Relaxed point defects in C18B23N23 (Cm)

Each is one defect in a periodic cell, named by the atoms that it adds and removes. Nearby atoms may have rearranged, and its site needn't be the most stable one. Unless it was free, the lattice is the bulk crystal's, which may come from another functional.

C in place of one B atom (B137C109N138, charge +1), relaxed in r2SCAN+rVV10:
384
Lattice="-10.4714 0 7.9986 11.0184 0 7.863 0.2735 19.9215 7.9308" pbc="T T T"
C -0.602 0.012 1.278
C -0.876 1.233 1.942
C -1.426 1.227 3.259
N 2.197 1.248 3.349
C -1.403 3.682 3.263
N 2.208 3.752 3.351
C -1.704 -0.001 3.924
C -1.694 2.453 3.927
C -1.663 4.894 3.936
B 1.931 2.497 4.013
B 1.945 4.999 4.016
C -2.257 0.002 5.249
C 4.907 0.002 5.203
C -2.242 2.447 5.244
C 4.921 2.447 5.199
C -2.201 4.889 5.234
N 1.377 2.499 5.339
N 1.392 5.004 5.343
N -2.201 7.41 5.329
N 1.372 7.507 5.334
N 1.369 10.01 5.335
C -2.529 1.223 5.912
C 4.634 1.223 5.866
C -2.497 3.675 5.898
C 4.662 3.67 5.86
B 4.667 6.17 5.944
B -6.068 1.247 6.044
B 1.097 1.245 5.999
B 1.112 3.747 6.004
B -2.488 6.167 5.984
B 1.11 6.25 6
B -2.477 8.663 6.006
B 1.098 8.757 5.996
B 1.096 11.256 5.999
C -3.078 1.227 7.231
C 4.084 1.228 7.188
C -3.051 3.69 7.231
C 4.106 3.687 7.194
C 0.525 16.244 7.227
N 0.543 1.247 7.325
N 7.703 1.251 7.279
N 0.557 3.751 7.328
N 7.719 3.754 7.285
N -3.045 6.134 7.316
N 4.109 6.135 7.281
N 0.557 6.257 7.326
N -3.031 8.644 7.329
N 4.123 8.649 7.294
N 0.545 8.763 7.322
N -3.032 11.156 7.339
N 4.125 11.157 7.296
N 0.541 11.275 7.324
N 0.529 13.792 7.314
N -6.621 1.249 7.371
N -6.607 3.753 7.375
C -3.357 0.001 7.896
C 3.805 0.004 7.853
B 7.427 -0.002 7.94
C -3.344 2.462 7.896
C 3.816 2.462 7.857
B 7.437 2.499 7.943
C -3.32 4.902 7.924
C 3.838 4.902 7.885
B 7.447 4.999 7.946
C 0.258 15.026 7.917
C 0.235 17.471 7.887
B -6.886 2.498 8.035
B 0.277 2.497 7.989
B -6.876 4.999 8.036
B 0.29 4.998 7.992
B -3.315 7.399 7.999
B 3.842 7.4 7.96
B 0.277 7.506 7.985
B -3.305 9.905 7.998
B 3.851 9.907 7.957
B 0.271 10.015 7.985
B -3.302 12.414 8.005
B 3.856 12.413 7.962
B 0.261 12.525 7.991
C 10.428 2.467 9.145
C -3.91 0.002 9.223
C 3.252 0.005 9.182
C -3.895 2.447 9.217
C 3.265 2.449 9.18
C -3.861 4.882 9.224
C 3.298 4.883 9.186
C -0.283 15.044 9.216
C -0.316 17.483 9.208
N 6.872 -0.002 9.265
N -0.277 2.5 9.314
N 6.881 2.501 9.269
N -0.263 5.004 9.318
N 6.9 5.004 9.275
N -3.866 7.42 9.321
N 3.293 7.421 9.284
N -0.279 7.506 9.31
N 6.886 7.506 9.269
N -3.86 9.912 9.324
N 3.297 9.913 9.285
N -0.283 10.007 9.311
N 6.877 10.007 9.266
N -3.858 12.412 9.33
N 3.3 12.411 9.289
N -0.29 12.502 9.313
N -3.844 14.914 9.342
N 3.318 14.912 9.3
N 3.304 17.415 9.296
N -7.441 2.501 9.361
N -7.43 5.005 9.364
N -7.449 7.507 9.355
C 2.98 1.226 9.847
C 3.007 3.672 9.841
C 10.163 3.682 9.813
C -4.182 1.223 9.886
B 6.601 1.247 9.929
C -4.154 3.67 9.88
B 6.615 3.747 9.934
C 10.178 6.136 9.87
B 3.014 6.17 9.924
B 6.613 6.25 9.931
B 3.024 8.669 9.947
B 6.607 8.756 9.929
B 3.025 11.165 9.95
B 6.601 11.253 9.929
C -0.574 16.257 9.869
C -0.601 18.707 9.871
B -7.72 1.247 10.022
B -0.558 1.248 9.974
B -7.708 3.748 10.025
B -0.544 3.748 9.978
B -4.146 6.17 9.963
B -0.545 6.25 9.975
B -7.71 6.251 10.021
B -4.136 8.669 9.987
B -7.72 8.757 10.017
B -0.555 8.754 9.971
B -4.134 11.165 9.99
B -0.559 11.252 9.974
B -4.126 13.668 9.997
B 3.035 13.666 9.957
B -0.568 13.754 9.954
B -4.126 16.169 10.003
B 3.037 16.167 9.961
B 3.024 18.667 9.955
N 9.646 6.125 11.147
C -4.732 1.227 11.207
C 2.43 1.233 11.17
C -4.709 3.687 11.213
C 2.452 3.689 11.176
N 9.638 8.639 11.225
N 9.639 11.149 11.229
N 6.036 13.788 11.243
C -1.13 16.238 11.201
C 6.033 16.237 11.154
C -1.152 18.698 11.191
N 6.049 1.249 11.255
N -1.113 1.25 11.301
N -1.099 3.753 11.304
N 6.062 3.752 11.26
N -4.706 6.135 11.298
N 2.456 6.135 11.262
N -8.265 6.258 11.348
N -1.099 6.257 11.302
N 6.063 6.257 11.259
N -4.692 8.648 11.312
N 2.47 8.647 11.275
N -8.275 8.765 11.344
N -1.11 8.761 11.298
N 6.053 8.763 11.255
N -4.689 11.157 11.316
N 2.472 11.153 11.279
N -8.276 11.276 11.347
N -1.113 11.272 11.3
N 6.049 11.273 11.255
N -4.679 13.662 11.324
N 2.483 13.657 11.285
N -1.126 13.788 11.288
N -4.68 16.166 11.328
N 2.483 16.161 11.288
N -4.695 18.668 11.324
N 2.47 18.665 11.281
C 2.151 0.009 11.835
C 2.161 2.466 11.842
C 5.765 15.022 11.847
C 5.743 17.465 11.813
C -5.012 0.002 11.873
C -5 2.461 11.876
B 5.782 2.497 11.92
C -4.978 4.902 11.904
C 2.186 4.903 11.864
B 5.796 4.998 11.923
B 2.19 7.4 11.938
B 9.363 7.403 11.877
B 5.784 7.506 11.917
B 2.199 9.903 11.94
B 9.365 9.909 11.893
B 5.778 10.015 11.917
B 2.204 12.409 11.944
B 9.369 12.411 11.894
B 5.768 12.524 11.922
C -1.398 15.021 11.892
B 2.203 17.415 11.947
C -1.42 17.463 11.861
B 2.195 19.917 11.942
B -1.388 -0.002 11.962
B -1.379 2.5 11.964
B -1.367 4.999 11.967
B -4.975 7.4 11.979
B -8.542 7.508 12.008
B -1.379 7.505 11.96
B -4.964 9.907 11.977
B -8.548 10.017 12.008
B -1.385 10.013 11.96
B -4.959 12.414 11.982
B -8.557 12.526 12.014
B -1.395 12.521 11.966
B -4.947 14.918 11.991
B 2.216 14.914 11.952
B -4.961 17.418 11.989
B -4.972 19.918 11.985
C 5.225 15.043 13.146
C 5.193 17.478 13.135
C 1.599 0.012 13.165
C 1.61 2.458 13.167
N 5.231 2.5 13.247
C -5.519 4.882 13.204
C 1.645 4.885 13.168
N 5.229 7.506 13.243
N 8.813 9.909 13.212
N 5.225 10.008 13.243
N 8.814 12.41 13.218
N 5.219 12.502 13.245
N 8.829 14.913 13.229
C -9.101 15.047 13.24
C -1.939 15.04 13.191
N 8.813 17.417 13.225
C -1.971 17.477 13.182
N -1.943 0 13.288
N -1.932 2.503 13.292
N -1.919 5.005 13.295
N 5.245 5.004 13.25
N -5.526 7.421 13.302
N 1.64 7.419 13.265
N -1.936 7.505 13.287
N -5.519 9.913 13.304
N 1.645 9.904 13.271
N -1.94 10.005 13.286
N -5.516 12.413 13.308
N 1.648 12.404 13.272
N -9.108 12.505 13.336
N -1.946 12.499 13.289
N -5.5 14.914 13.319
N 1.664 14.907 13.28
N -5.514 17.416 13.316
N 1.65 17.412 13.274
N -5.526 19.919 13.311
N 1.639 19.916 13.267
C 1.327 1.233 13.829
C 1.351 3.682 13.83
C -2.23 16.252 13.844
C 4.934 16.256 13.799
C -2.256 18.701 13.845
C 4.907 18.703 13.799
B 4.965 3.748 13.911
B 1.365 6.17 13.896
B 4.963 6.25 13.907
B 1.37 8.661 13.932
B -2.211 8.753 13.948
B 4.953 8.755 13.904
B 1.374 11.157 13.932
B 8.539 11.165 13.879
B -2.215 11.25 13.95
B 4.95 11.254 13.907
B 1.382 13.661 13.937
B 8.547 13.668 13.885
B -2.224 13.75 13.929
B 4.941 13.755 13.886
B 1.383 16.163 13.939
B 8.547 16.169 13.889
C -9.391 16.26 13.893
B 1.37 18.665 13.932
B 8.532 18.67 13.884
B -2.213 1.25 13.951
B -2.199 3.75 13.955
B -2.201 6.25 13.952
B -5.795 8.669 13.966
B -5.792 11.166 13.968
B -5.782 13.668 13.975
B -9.385 13.758 13.977
B -5.781 16.168 13.981
B -5.795 18.668 13.975
C 4.379 16.24 15.132
C 4.357 18.7 15.121
C 0.776 1.242 15.154
C 0.794 3.707 15.17
N 0.803 6.135 15.241
N 4.408 6.257 15.234
N 4.398 8.763 15.231
N 4.397 11.274 15.233
N 7.995 13.661 15.211
N 4.384 13.79 15.221
C -2.785 16.236 15.176
N 7.992 16.166 15.214
C -2.806 18.696 15.165
N 7.977 18.669 15.21
N -2.749 6.258 15.283
N 0.812 8.627 15.268
N -2.765 8.761 15.276
N 0.819 11.141 15.261
N -2.769 11.271 15.276
N -6.336 13.661 15.303
N 0.828 13.65 15.265
N -2.783 13.786 15.264
N -6.335 16.165 15.307
N 0.828 16.159 15.264
N -6.349 18.667 15.302
N 0.815 18.664 15.257
C 0.498 0.012 15.815
C 0.508 2.473 15.823
C 4.112 15.025 15.825
C -3.074 17.462 15.836
C 4.089 17.467 15.793
C 0.528 4.924 15.852
B 0.536 7.379 15.917
B -3.035 7.507 15.939
B 4.129 7.506 15.892
B 0.547 9.893 15.919
B -3.04 10.014 15.938
B 4.126 10.016 15.893
B 0.551 12.402 15.922
B -3.051 12.521 15.943
B 4.116 12.525 15.9
B 0.561 14.911 15.928
B 7.726 14.919 15.878
C -3.053 15.02 15.868
B 0.548 17.414 15.922
B 7.712 17.419 15.874
B 0.539 19.917 15.917
B -6.602 14.918 15.97
B -6.615 17.417 15.968
B -6.623 19.918 15.963
C 3.571 15.046 17.125
C 3.538 17.482 17.115
C -0.025 4.927 17.174
N -0.007 9.878 17.245
N 3.571 10.009 17.22
N -0.005 12.396 17.248
N 3.566 12.504 17.223
C -3.593 15.041 17.167
N -0.006 17.413 17.248
N 7.158 17.417 17.201
C -3.625 17.477 17.157
N -0.016 19.918 17.242
N -0.028 7.347 17.266
N -3.601 12.501 17.265
N 0.009 14.906 17.255
N -7.178 19.918 17.29
C -3.884 16.254 17.82
C 3.28 16.259 17.778
C -3.91 18.702 17.82
C 3.253 18.707 17.78
B -0.286 8.645 17.914
B -0.279 11.147 17.905
B 3.297 11.255 17.884
B -0.271 13.66 17.91
B -3.879 13.753 17.906
B 3.287 13.757 17.863
B -0.272 16.165 17.913
B -0.285 18.667 17.906
B 6.877 18.669 17.86
C 2.725 16.243 19.111
C -4.46 18.698 19.14
C 2.703 18.705 19.102
N -0.824 13.656 19.236
N 2.729 13.793 19.199
N -0.826 16.163 19.238
N -0.84 18.668 19.233
C 2.458 15.027 19.802
C 2.436 17.47 19.772
B -1.091 14.917 19.901
B -1.105 17.418 19.897
C 1.886 17.485 21.094
C 1.601 18.71 21.759
C 1.05 18.708 23.082

B in place of one C atom (B139C107N138, charge -1), loosely relaxed in r2SCAN+rVV10:
384
Lattice="-10.4714 0 7.9986 11.0184 0 7.863 0.2735 19.9215 7.9308" pbc="T T T"
C -0.857 1.221 1.883
B -1.429 1.225 3.264
C -1.41 3.716 3.282
N 2.207 1.251 3.359
N 2.21 3.75 3.359
B 1.924 0.002 4.018
C -1.711 2.514 3.963
B 1.933 2.497 4.021
C -1.679 4.928 3.964
B 1.943 4.995 4.02
B -5.242 0.002 4.061
C 4.904 0 5.213
C 4.918 2.447 5.214
N 1.378 0.001 5.347
C -2.256 2.469 5.275
N 1.386 2.5 5.349
C -2.22 4.899 5.27
N 1.392 5.001 5.348
N 1.374 7.501 5.336
N 1.37 9.999 5.332
N -5.8 0.001 5.387
N -2.222 7.434 5.361
C -2.538 1.223 5.929
C 4.633 1.221 5.878
C -2.516 3.687 5.935
C 4.659 3.67 5.874
B 1.102 1.25 6.007
B 1.112 3.746 6.009
B -2.502 6.18 6.005
B 1.109 6.245 6.003
B 4.664 6.173 5.958
B -2.49 8.679 6.023
B 1.099 8.747 5.996
B 1.094 11.244 5.994
B -6.069 1.25 6.05
C -3.087 1.226 7.247
C 4.083 1.225 7.197
C 4.104 3.687 7.205
C 0.516 16.227 7.22
N 0.545 1.251 7.333
N 7.708 1.251 7.287
C -3.069 3.697 7.264
N 0.556 3.751 7.335
N 7.722 3.752 7.29
N -3.061 6.145 7.342
N 4.106 6.139 7.291
N 0.556 6.252 7.33
N -3.044 8.658 7.35
N 4.121 8.653 7.302
N 0.545 8.756 7.322
N -3.039 11.165 7.348
N 4.124 11.164 7.301
N 0.54 11.264 7.32
N 0.523 13.775 7.305
N -6.624 1.251 7.376
N -6.611 3.752 7.379
C 3.803 -0.001 7.859
B 7.432 0.001 7.949
C -3.356 2.463 7.918
C 3.814 2.46 7.866
C 3.836 4.902 7.895
C 0.249 15.013 7.91
C 0.228 17.455 7.879
B -6.901 0.001 8.037
B 0.267 0.001 7.992
B -6.891 2.499 8.04
B 0.276 2.499 7.995
B 7.442 2.499 7.952
C -3.335 4.91 7.951
B -6.877 4.997 8.042
B 0.288 4.995 7.996
B 7.454 4.997 7.954
B -3.327 7.407 8.017
B 3.84 7.403 7.969
B 0.277 7.499 7.987
B -3.314 9.915 8.011
B 3.851 9.913 7.962
B 0.27 10.006 7.983
B -3.307 12.421 8.012
B 3.856 12.421 7.964
B 0.256 12.514 7.985
C 10.434 2.453 9.113
C -3.918 0.001 9.238
C 3.25 -0.001 9.184
C -3.906 2.447 9.238
C 3.263 2.447 9.185
C -3.874 4.887 9.249
C 3.295 4.884 9.193
C -0.292 15.03 9.208
C -0.325 17.47 9.204
C -0.324 19.913 9.182
N -0.289 0.001 9.318
N 6.874 0 9.272
N -0.279 2.501 9.322
N 6.886 2.501 9.276
N -0.264 5.001 9.324
N 6.903 5.002 9.28
N -3.877 7.428 9.341
N 3.29 7.426 9.29
N -0.28 7.501 9.313
N 6.883 7.503 9.269
N -3.868 9.921 9.337
N 3.297 9.92 9.288
N -0.284 9.999 9.309
N 6.878 10.002 9.267
N -3.863 12.42 9.338
N 3.3 12.42 9.29
N -0.293 12.491 9.309
N -3.845 14.92 9.348
N 3.318 14.92 9.301
N 3.301 17.422 9.298
N -7.455 0.001 9.363
N -7.443 2.501 9.367
N -7.428 5.002 9.369
N -7.444 7.502 9.358
C 2.978 1.221 9.848
C 3.004 3.67 9.846
C 10.163 3.678 9.796
C -4.191 1.222 9.904
B 6.615 1.25 9.941
C -4.163 3.671 9.899
B 6.622 3.746 9.942
B 3.011 6.173 9.93
B 6.619 6.246 9.936
B 10.171 6.181 9.882
B 6.607 8.75 9.929
B 6.602 11.247 9.931
B -0.574 13.744 9.949
C -0.583 16.241 9.864
C -0.611 18.692 9.867
B -7.721 1.25 10.029
B -0.559 1.25 9.982
B -7.71 3.747 10.032
B -0.545 3.747 9.986
B -7.71 6.246 10.025
B -4.156 6.175 9.983
B -0.546 6.246 9.98
B -7.72 8.749 10.018
B -4.144 8.675 10.001
B -0.556 8.748 9.972
B 3.022 8.675 9.951
B -4.139 11.173 9.999
B -0.56 11.244 9.971
B 3.026 11.173 9.95
B -4.128 13.676 10.004
B 3.035 13.676 9.957
B -4.124 16.176 10.009
B 3.035 16.176 9.962
B 3.021 18.674 9.959
C -4.739 1.226 11.224
C 2.428 1.225 11.166
C -4.716 3.688 11.231
C 2.449 3.688 11.176
N 9.613 6.16 11.219
N 9.63 8.663 11.231
N 9.633 11.168 11.232
N 6.033 13.782 11.246
C -1.137 16.215 11.199
C 6.027 16.233 11.162
C -1.161 18.668 11.203
N -1.112 1.251 11.308
N 6.049 1.251 11.262
N -1.099 3.752 11.312
N 6.068 3.751 11.267
N -4.713 6.139 11.317
N 2.453 6.142 11.263
N -1.099 6.254 11.307
N 6.065 6.254 11.263
N -4.698 8.655 11.327
N 2.468 8.656 11.275
N -8.273 8.757 11.345
N -1.11 8.757 11.299
N 6.054 8.758 11.256
N -4.693 11.164 11.325
N 2.472 11.165 11.276
N -8.277 11.266 11.343
N -1.115 11.263 11.297
N 6.049 11.268 11.257
N -4.682 13.668 11.33
N 2.482 13.669 11.283
N -1.132 13.772 11.285
N -4.679 16.171 11.335
N 2.481 16.172 11.287
N -4.691 18.672 11.331
N 2.471 18.673 11.286
N -8.263 6.253 11.352
C 2.148 -0.001 11.83
C 2.159 2.46 11.837
C 5.738 17.461 11.823
C -5.016 -0.001 11.885
C -5.005 2.461 11.892
B 5.787 2.499 11.927
C -4.984 4.903 11.922
C 2.182 4.904 11.865
B 5.8 4.996 11.929
B 2.186 7.406 11.941
B 9.347 7.416 11.9
B 5.786 7.501 11.92
B 2.198 9.914 11.937
B 9.359 9.918 11.894
B 5.779 10.009 11.918
B 2.203 12.422 11.94
B 9.365 12.423 11.897
B 5.767 12.518 11.923
B 2.215 14.927 11.95
C -1.405 15.006 11.893
C 5.761 15.018 11.851
C -1.428 17.436 11.865
B 2.202 17.425 11.948
C -1.449 19.868 11.889
B -1.388 0.001 11.97
B -1.378 2.499 11.973
B -1.365 4.997 11.974
B -4.98 7.404 11.993
B -8.542 7.5 12.009
B -1.379 7.501 11.964
B -4.967 9.913 11.987
B -8.548 10.007 12.005
B -1.386 10.007 11.961
B -4.961 12.421 11.988
B -8.561 12.516 12.009
B -1.398 12.512 11.965
B -4.947 14.926 11.997
B -4.958 17.425 11.995
C 5.221 15.037 13.149
C 5.188 17.474 13.143
C 1.609 2.448 13.155
C -5.523 4.884 13.22
C 1.641 4.89 13.161
N 5.229 7.502 13.246
N 8.805 9.924 13.222
N 5.225 10.002 13.244
N 8.809 12.421 13.223
N 5.217 12.496 13.246
N 8.828 14.92 13.234
C -9.107 15.034 13.232
C -1.946 15.027 13.193
N 8.813 17.421 13.23
C -1.979 17.461 13.193
C -1.997 19.9 13.205
N -1.942 0 13.295
N -1.931 2.502 13.299
N 5.23 2.501 13.253
N -1.916 5.003 13.301
N 5.245 5.002 13.256
N -5.529 7.425 13.315
N 1.635 7.429 13.263
N -1.935 7.503 13.29
N -5.521 9.919 13.313
N 1.644 9.923 13.263
N -1.94 10.001 13.287
N -5.518 12.42 13.314
N 1.648 12.422 13.266
N -9.111 12.492 13.33
N -1.948 12.492 13.289
N -5.5 14.921 13.324
N 1.663 14.922 13.277
N -5.515 17.422 13.321
N 1.65 17.423 13.275
C 1.324 1.22 13.817
C 1.351 3.676 13.812
C 4.93 16.25 13.803
C 4.904 18.7 13.807
B 4.963 3.747 13.917
B 1.355 6.176 13.904
B 4.963 6.246 13.912
B 1.368 8.677 13.925
B 4.954 8.749 13.906
B 1.372 11.175 13.926
B 4.949 11.247 13.906
B 8.533 11.174 13.884
B -2.229 13.744 13.931
B 1.382 13.678 13.933
B 4.937 13.749 13.886
B 8.544 13.676 13.89
C -9.398 16.247 13.886
C -2.237 16.24 13.851
B 1.382 16.177 13.938
B 8.546 16.175 13.895
C -2.269 18.685 13.87
B 1.373 18.675 13.936
B 8.534 18.673 13.892
B -2.21 1.25 13.961
B -2.197 3.748 13.964
B -2.199 6.247 13.958
B -5.797 8.674 13.976
B -2.211 8.749 13.951
B -5.793 11.172 13.974
B -2.216 11.245 13.951
B -9.391 13.745 13.971
B -5.783 13.676 13.979
B -5.782 16.176 13.985
B -5.795 18.674 13.981
C 0.776 1.226 15.134
C 0.797 3.697 15.141
C 4.375 16.233 15.135
C 4.355 18.695 15.126
N 0.796 6.148 15.236
N 4.409 6.254 15.238
N 0.813 8.66 15.249
N 4.399 8.758 15.232
N 4.395 11.268 15.232
N 7.991 13.668 15.217
N 4.38 13.782 15.22
C -2.792 16.228 15.185
N 7.992 16.17 15.22
C -2.818 18.687 15.187
N 7.98 18.671 15.217
N -2.752 6.255 15.285
N -2.765 8.758 15.278
N 0.818 11.168 15.252
N -2.77 11.266 15.277
N -6.336 13.668 15.306
N 0.828 13.671 15.26
N -2.787 13.778 15.268
N -6.336 16.171 15.31
N 0.828 16.173 15.264
N -6.351 18.672 15.306
N 0.816 18.672 15.262
C 0.511 2.47 15.797
C 0.525 4.908 15.839
C 4.108 15.018 15.825
C 4.086 17.46 15.795
C -3.093 19.919 15.843
B 0.53 7.409 15.915
B -3.032 7.502 15.942
B 4.13 7.501 15.896
B 0.543 9.917 15.913
B -3.04 10.009 15.939
B 4.124 10.008 15.893
B 0.549 12.423 15.917
B -3.053 12.516 15.945
B 4.113 12.518 15.897
B 0.561 14.927 15.926
B 7.725 14.925 15.884
C -3.059 15.015 15.874
B 0.548 17.425 15.925
B 7.714 17.423 15.882
C -3.084 17.454 15.851
B -6.603 14.926 15.973
B -6.617 17.424 15.971
C -0.017 4.89 17.14
C 3.567 15.036 17.123
C 3.535 17.474 17.115
N -0.02 7.433 17.238
N -0.012 9.925 17.24
N 3.57 10.002 17.218
N -0.008 12.423 17.243
N 3.563 12.495 17.219
C -3.599 15.034 17.173
N 7.161 17.421 17.208
C -3.633 17.471 17.171
N -3.602 12.495 17.268
N 0.009 14.922 17.254
N -0.006 17.422 17.251
C -3.89 16.247 17.829
C 3.276 16.25 17.775
C -3.917 18.7 17.832
C 3.25 18.699 17.779
B -0.288 8.68 17.902
B -0.284 11.176 17.903
B 3.295 11.246 17.881
B -3.882 13.748 17.91
B -0.274 13.678 17.91
B 3.283 13.747 17.859
B -0.273 16.176 17.916
B -0.286 18.673 17.912
B 6.882 18.674 17.868
C 2.721 16.23 19.106
C 2.7 18.694 19.098
N -0.826 13.67 19.237
N 2.725 13.78 19.192
N -0.826 16.171 19.242
C -4.465 18.695 19.152
N -0.84 18.672 19.238
C 2.452 15.016 19.797
C 2.432 17.458 19.765
B -1.093 14.926 19.905
B -1.106 17.423 19.903
C 1.881 17.469 21.084
C 1.869 19.919 21.085
C 1.597 18.694 21.746
C 1.048 18.686 23.063
C 0.772 19.911 23.721
